Relaxed structures: Fm-3m Al(100) on C2/c NdB3O6(10-1)

8 cells of Al(100) on 1 of NdB3O6(10-1), with [010] along [101]; the film is strained by +1.6% and −0.9% in the plane and −0.2% along its normal. The learned potential PET-MAD placed the film on the substrate, for up to three pairs of terminations. DFT then relaxed up to 6 Å on each side of the interface, with the rest of the substrate held and the rest of the film rigid, and the same atoms of each slab alone.

The interface (Al48B36Nd12O72), relaxed in r2SCAN+rVV10:
168
Lattice="7.883 0 0 0 8.0825 0 0 0 44.8" pbc="T T F"
O 7.357 0.784 7.204
O 1.755 1.524 7.175
O 5.7 2.519 7.175
O 3.417 3.253 7.204
B 0.853 0.516 7.279
B 4.795 3.525 7.274
O 5.072 4.854 7.426
O 1.135 7.272 7.439
B 6.581 1.766 7.982
B 2.64 2.273 7.982
Nd 2.698 5.584 8.078
Nd 6.638 6.537 8.075
O 0.302 4.735 8.216
O 4.246 7.383 8.221
B 4.462 0.549 8.659
B 0.521 3.487 8.657
O 3.505 1.509 8.89
O 7.449 2.526 8.892
O 5.798 0.878 8.959
O 1.858 3.164 8.96
O 3.698 4.951 10.373
O 5.989 5.578 10.398
O 2.047 6.545 10.396
O 7.64 7.17 10.371
B 5.043 4.598 10.609
B 1.101 7.526 10.605
O 1.333 0.692 10.96
O 5.276 3.35 10.967
Nd 6.847 1.593 11.215
Nd 2.905 2.45 11.213
B 2.915 5.821 11.303
B 6.858 6.303 11.303
O 4.491 0.691 11.572
O 0.549 3.35 11.573
B 0.792 4.586 11.974
B 4.734 7.538 11.973
O 2.142 4.934 12.218
O 7.722 5.565 12.193
O 3.781 6.559 12.193
O 6.083 7.19 12.218
O 7.85 0.892 13.54
O 3.909 3.149 13.54
O 2.27 1.524 13.564
O 6.211 2.518 13.564
B 1.32 0.536 13.758
B 5.261 3.506 13.758
O 5.488 4.76 14.129
O 1.547 7.364 14.129
B 7.081 1.779 14.453
B 3.14 2.262 14.453
Nd 3.14 5.634 14.453
Nd 7.081 6.49 14.453
O 0.791 4.76 14.777
O 4.733 7.364 14.777
B 4.96 0.536 15.148
B 1.018 3.506 15.148
O 4.01 1.524 15.342
O 0.068 2.518 15.342
O 6.312 0.892 15.366
O 2.371 3.149 15.366
O 4.138 4.934 16.688
O 6.44 5.565 16.713
O 2.499 6.559 16.713
O 0.196 7.19 16.688
B 5.491 4.577 16.907
B 1.549 7.547 16.907
O 1.776 0.718 17.278
O 5.717 3.323 17.278
Nd 7.31 1.593 17.602
Nd 3.369 2.449 17.602
B 3.369 5.82 17.602
B 7.31 6.304 17.602
O 4.962 0.718 17.926
O 1.02 3.323 17.926
B 1.247 4.577 18.296
B 5.189 7.547 18.296
O 2.6 4.934 18.515
O 0.297 5.565 18.491
O 4.239 6.559 18.491
O 6.542 7.19 18.515
O 0.4 0.89 19.88
O 2.701 1.534 19.876
O 6.643 2.51 19.875
O 4.342 3.152 19.879
B 1.759 0.534 20.06
B 5.701 3.508 20.06
O 5.944 4.766 20.388
O 2.003 7.359 20.387
B 7.511 1.784 20.773
B 3.57 2.259 20.773
Nd 3.603 5.648 20.761
Nd 7.544 6.477 20.759
O 1.258 4.743 21.048
O 5.199 7.382 21.049
B 5.396 0.543 21.454
B 1.454 3.5 21.453
O 6.736 0.919 21.708
O 4.424 1.505 21.667
O 0.483 2.536 21.667
O 2.794 3.125 21.707
O 4.639 4.971 22.936
O 0.697 7.156 22.934
O 6.959 5.497 23.029
O 3.017 6.63 23.031
B 5.955 4.576 23.263
B 2.012 7.551 23.263
O 2.16 0.712 23.731
O 6.102 3.332 23.73
Nd 7.685 1.577 23.901
Nd 3.743 2.466 23.901
B 3.846 5.807 23.907
B 7.788 6.32 23.906
O 5.306 0.739 24.271
O 1.365 3.305 24.271
B 1.675 4.579 24.551
B 5.614 7.547 24.552
O 3.051 4.826 24.653
O 6.99 7.301 24.65
O 0.796 5.615 24.801
O 4.735 6.511 24.806
Al 0.754 6.021 27.336
Al 4.694 6.127 27.329
Al 2.655 0.013 27.451
Al 6.691 0.025 27.526
Al 4.649 2.011 27.462
Al 0.708 2.055 27.462
Al 2.75 4.042 27.527
Al 6.597 4.052 27.451
Al 4.658 0.002 29.436
Al 0.717 4.064 29.437
Al 2.7 6.08 29.424
Al 6.64 6.069 29.423
Al 0.738 0 29.461
Al 2.695 2.028 29.466
Al 6.636 2.039 29.466
Al 4.68 4.066 29.461
Al 6.634 0.008 31.437
Al 0.723 2.029 31.447
Al 4.664 2.038 31.446
Al 2.692 4.059 31.437
Al 0.731 6.074 31.429
Al 4.672 6.075 31.429
Al 2.704 0.004 31.452
Al 6.645 4.062 31.452
Al 0.725 0.013 33.526
Al 4.666 0.013 33.526
Al 2.696 2.034 33.526
Al 6.637 2.034 33.526
Al 0.725 4.054 33.526
Al 4.666 4.054 33.526
Al 2.696 6.075 33.526
Al 6.637 6.075 33.526
Al 2.696 0.012 35.533
Al 6.638 0.012 35.533
Al 0.726 2.033 35.533
Al 4.667 2.033 35.533
Al 2.696 4.053 35.533
Al 6.638 4.053 35.533
Al 0.726 6.074 35.533
Al 4.667 6.074 35.533
Al 0.726 0.012 37.558
Al 4.668 0.012 37.558
Al 2.697 2.032 37.558
Al 6.639 2.032 37.558
Al 0.726 4.053 37.558
Al 4.668 4.053 37.558
Al 2.697 6.074 37.558
Al 6.639 6.074 37.558

The strained slab of Fm-3m Al(100) alone (Al48), relaxed in r2SCAN+rVV10:
48
Lattice="7.883 0 0 0 8.0825 0 0 0 24" pbc="T T F"
Al 2.595 0.017 6.932
Al 6.536 0.017 6.932
Al 0.624 2.038 6.932
Al 4.565 2.038 6.932
Al 2.595 4.058 6.932
Al 6.536 4.058 6.932
Al 0.624 6.079 6.932
Al 4.565 6.079 6.932
Al 0.624 0.017 8.933
Al 4.565 0.017 8.933
Al 2.595 2.038 8.933
Al 6.536 2.038 8.933
Al 0.624 4.058 8.933
Al 4.565 4.058 8.933
Al 2.595 6.079 8.933
Al 6.536 6.079 8.933
Al 2.594 0.017 10.928
Al 6.536 0.017 10.928
Al 0.624 2.038 10.928
Al 4.565 2.038 10.928
Al 2.594 4.058 10.928
Al 6.536 4.058 10.928
Al 0.624 6.079 10.928
Al 4.565 6.079 10.928
Al 0.623 0.017 13.008
Al 4.565 0.017 13.008
Al 2.594 2.037 13.008
Al 6.535 2.037 13.008
Al 0.623 4.058 13.008
Al 4.565 4.058 13.008
Al 2.594 6.079 13.008
Al 6.535 6.079 13.008
Al 2.595 0.016 15.016
Al 6.536 0.016 15.016
Al 0.624 2.037 15.016
Al 4.566 2.037 15.016
Al 2.595 4.057 15.016
Al 6.536 4.057 15.016
Al 0.624 6.078 15.016
Al 4.566 6.078 15.016
Al 0.625 0.015 17.041
Al 4.566 0.015 17.041
Al 2.595 2.036 17.041
Al 6.537 2.036 17.041
Al 0.625 4.057 17.041
Al 4.566 4.057 17.041
Al 2.595 6.077 17.041
Al 6.537 6.077 17.041
